Relaxed structures from a DFT study of SiCl2 adsorbed on hydroxylated monoclinic HfO2(-111), with 2.3 terminal OH and 2.3 bridging OH per nm²

They can include metastable forms and reference structures, such as a clean host or a free molecule. Learned potentials proposed many of the starting structures, and made any amorphous part.

A slab (Cl2H12Hf36O78Si), relaxed in r2SCAN+rVV10 with the first 45 atoms held:
129
Lattice="11.8704 0 0 -4.9449 11.0328 0 0 0 32" pbc="T T F"
H 5.751 0.775 5.004
H 0.148 4.439 5
H 6.411 8.122 5.001
O 6.536 0.742 5.556
O 0.933 4.409 5.553
O 7.196 8.091 5.554
H 7.313 2.317 5.789
H 1.708 5.995 5.787
H -3.897 9.674 5.787
O 7.827 3.063 6.194
O 2.221 6.74 6.193
O -3.384 10.418 6.194
O 10.59 0.437 6.717
O 4.985 4.115 6.717
O -0.62 7.793 6.717
O 4.18 0.523 6.891
O -1.425 4.201 6.891
O 4.84 7.878 6.891
O 1.743 1.992 7.309
Hf 9.5 2.307 7.263
O 8.008 5.67 7.308
Hf 3.895 5.984 7.263
O 2.403 9.348 7.307
Hf -1.71 9.662 7.263
Hf 6.26 0.164 7.485
O 8.253 0.694 7.528
Hf 3.756 2.563 7.468
Hf 0.655 3.841 7.484
O 2.648 4.372 7.528
Hf -1.849 6.241 7.467
Hf 6.92 7.519 7.484
O -2.957 8.05 7.527
Hf 4.416 9.918 7.467
Hf 0.508 0.409 7.787
Hf 6.774 4.087 7.787
Hf 1.168 7.764 7.787
O 5.817 2.115 8.188
O 0.213 5.793 8.187
O 6.478 9.47 8.187
O -0.555 2.245 8.378
O 5.71 5.923 8.378
O 0.104 9.6 8.378
O 8.502 3.201 8.729
O 2.897 6.879 8.728
O -2.708 10.556 8.728
O 3.698 2.756 9.433
O -1.91 6.443 9.427
O 4.363 10.121 9.438
O 6.622 0.163 9.811
O 1 3.817 9.785
O 7.275 7.5 9.784
O 0.2 0.301 9.942
O 6.474 3.964 9.941
O 0.866 7.668 9.944
Hf 5.482 1.974 10.287
Hf -0.11 5.662 10.285
Hf 6.158 9.328 10.299
Hf 5.998 5.948 10.54
O 4.22 0.417 10.605
Hf -0.274 2.272 10.563
O -1.384 4.09 10.613
O 4.891 7.759 10.61
Hf 0.39 9.651 10.605
O 9.609 1.675 10.688
Hf 8.525 3.501 10.744
O 4.024 5.347 10.66
Hf 2.907 7.17 10.743
O -1.578 9.046 10.698
Hf -2.695 10.854 10.762
Hf 8.382 0.087 11
Hf 2.75 3.8 10.97
Hf -2.849 7.482 10.972
O 8.041 5.462 11.343
O 1.755 1.797 11.358
O 2.446 9.149 11.352
O 1.628 5.633 11.472
O -3.966 9.315 11.495
O 7.22 1.951 11.558
O 4.553 2.98 11.849
O -1.06 6.688 11.819
O 5.211 10.32 11.862
O -0.328 2.519 12.598
O 5.978 6.176 12.569
O 0.425 9.972 12.63
O 8.822 3.517 12.936
O 3.206 7.157 12.888
O 2.417 3.698 13.043
O -3.212 7.324 13.048
O -2.394 10.898 12.964
O 3.141 11.026 13.125
Hf 1.444 1.677 13.498
Hf 7.747 5.372 13.495
Hf 2.124 9.013 13.486
Hf 7.523 1.948 13.673
O 0.008 5.085 13.685
O 6.272 8.701 13.722
Hf 4.465 3.249 13.802
Hf 1.998 5.608 13.793
Hf -1.113 6.923 13.774
Hf -3.59 9.276 13.8
O 5.617 1.427 13.94
Hf 5.184 10.441 13.86
O 0.227 0.075 13.982
O 6.509 3.782 13.976
Hf 5.005 7.105 14.039
O 0.913 7.434 13.981
Hf -1.219 3.589 14.066
Hf -0.65 10.857 14.237
O -1.53 8.871 14.258
O 4.055 5.24 14.437
O 9.644 1.575 14.476
O 3.235 1.763 14.494
O -2.325 5.387 14.546
O 3.925 8.906 14.538
O 0.433 2.731 15.072
O 6.704 6.376 15.092
O 1.189 10.008 15.058
H 0.947 3.442 15.535
H 7.223 7.117 15.505
O 1.677 5.037 15.718
O -3.869 8.681 15.703
O 7.727 1.673 15.876
H 1.14 9.726 15.975
Si 9.453 1.869 16.158
H 2.433 5.016 16.309
H -3.154 8.835 16.33
H 7.053 1.782 16.553
Cl -1.206 10.767 16.647
Cl 5.11 10.884 16.72

A slab (Cl2H12Hf36O78Si), relaxed in r2SCAN+rVV10 with the first 45 atoms held:
129
Lattice="11.8704 0 0 -4.9449 11.0328 0 0 0 32" pbc="T T F"
H 5.751 0.775 5.004
H 0.148 4.439 5
H 6.411 8.122 5.001
O 6.536 0.742 5.556
O 0.933 4.409 5.553
O 7.196 8.091 5.554
H 7.313 2.317 5.789
H 1.708 5.995 5.787
H -3.897 9.674 5.787
O 7.827 3.063 6.194
O 2.221 6.74 6.193
O -3.384 10.418 6.194
O 10.59 0.437 6.717
O 4.985 4.115 6.717
O -0.62 7.793 6.717
O 4.18 0.523 6.891
O -1.425 4.201 6.891
O 4.84 7.878 6.891
O 1.743 1.992 7.309
Hf 9.5 2.307 7.263
O 8.008 5.67 7.308
Hf 3.895 5.984 7.263
O 2.403 9.348 7.307
Hf -1.71 9.662 7.263
Hf 6.26 0.164 7.485
O 8.253 0.694 7.528
Hf 3.756 2.563 7.468
Hf 0.655 3.841 7.484
O 2.648 4.372 7.528
Hf -1.849 6.241 7.467
Hf 6.92 7.519 7.484
O -2.957 8.05 7.527
Hf 4.416 9.918 7.467
Hf 0.508 0.409 7.787
Hf 6.774 4.087 7.787
Hf 1.168 7.764 7.787
O 5.817 2.115 8.188
O 0.213 5.793 8.187
O 6.478 9.47 8.187
O -0.555 2.245 8.378
O 5.71 5.923 8.378
O 0.104 9.6 8.378
O 8.502 3.201 8.729
O 2.897 6.879 8.728
O -2.708 10.556 8.728
O 3.693 2.763 9.43
O -1.88 6.48 9.43
O 4.346 10.088 9.443
O 6.601 0.132 9.78
O 1.006 3.815 9.78
O 7.28 7.529 9.822
O 0.202 0.28 9.946
O 6.466 3.978 9.918
O 0.87 7.663 9.933
Hf 5.496 1.981 10.284
Hf -0.118 5.635 10.276
Hf 6.139 9.319 10.299
Hf -0.294 2.271 10.536
Hf 0.375 9.627 10.548
O 4.223 0.418 10.648
O 9.604 1.669 10.649
O -1.377 4.078 10.632
Hf 6.023 5.94 10.623
O 4.033 5.372 10.72
Hf 2.908 7.181 10.744
O 4.882 7.765 10.665
O -1.6 9.051 10.652
Hf -2.701 10.853 10.744
Hf 8.467 3.506 10.767
Hf 8.349 0.123 10.974
Hf 2.756 3.802 10.963
Hf -2.823 7.476 11.019
O 1.769 1.792 11.345
O 8.199 5.557 11.319
O 2.376 9.159 11.39
O 7.21 1.924 11.489
O 1.641 5.636 11.485
O -4.006 9.306 11.597
O 4.546 3.012 11.825
O -1.019 6.649 11.828
O 5.204 10.356 11.868
O -0.318 2.421 12.581
O 6.088 6.311 12.646
O 0.237 9.787 12.628
O 8.814 3.406 12.893
O -2.407 10.866 12.91
O 2.393 3.646 13.05
O 3.112 7.23 12.966
O 7.996 0.003 13.07
O -2.956 7.468 13.216
Hf 7.689 5.234 13.378
Hf 1.474 1.689 13.483
Hf 2.037 9.038 13.514
O 0.018 4.935 13.645
O 5.604 1.43 13.672
Hf 7.577 1.919 13.816
Hf 4.5 3.261 13.772
Hf 2.012 5.576 13.778
Hf -1.045 6.61 13.79
Hf -3.723 9.343 13.768
Hf 5.098 10.596 13.82
O 6.239 8.795 13.918
O 0.228 0.116 14.047
O 0.824 7.41 14.032
Hf -0.592 10.98 14.021
Hf -1.287 3.352 14.053
Hf 4.872 7.256 14.071
O 6.516 3.753 14.183
O 4.069 5.227 14.251
O 9.628 1.535 14.495
O 3.275 1.737 14.541
O 9.533 5.154 14.511
O 3.845 9.098 14.53
O 0.439 2.68 15.099
O -1.864 9.676 15.11
O 1.015 10.106 15.08
O 6.783 6.359 15.209
H 0.947 3.432 15.497
H 1.556 10.828 15.514
H 7.328 7.175 15.594
O 7.253 1.272 15.731
O 1.689 5.013 15.697
O 8.046 8.391 15.812
H 6.47 5.796 15.931
H 8.026 1.218 16.299
H 2.414 5.118 16.321
Si -2.403 8.828 16.375
Cl -1.116 7.216 16.612
Cl -2.398 9.849 18.114
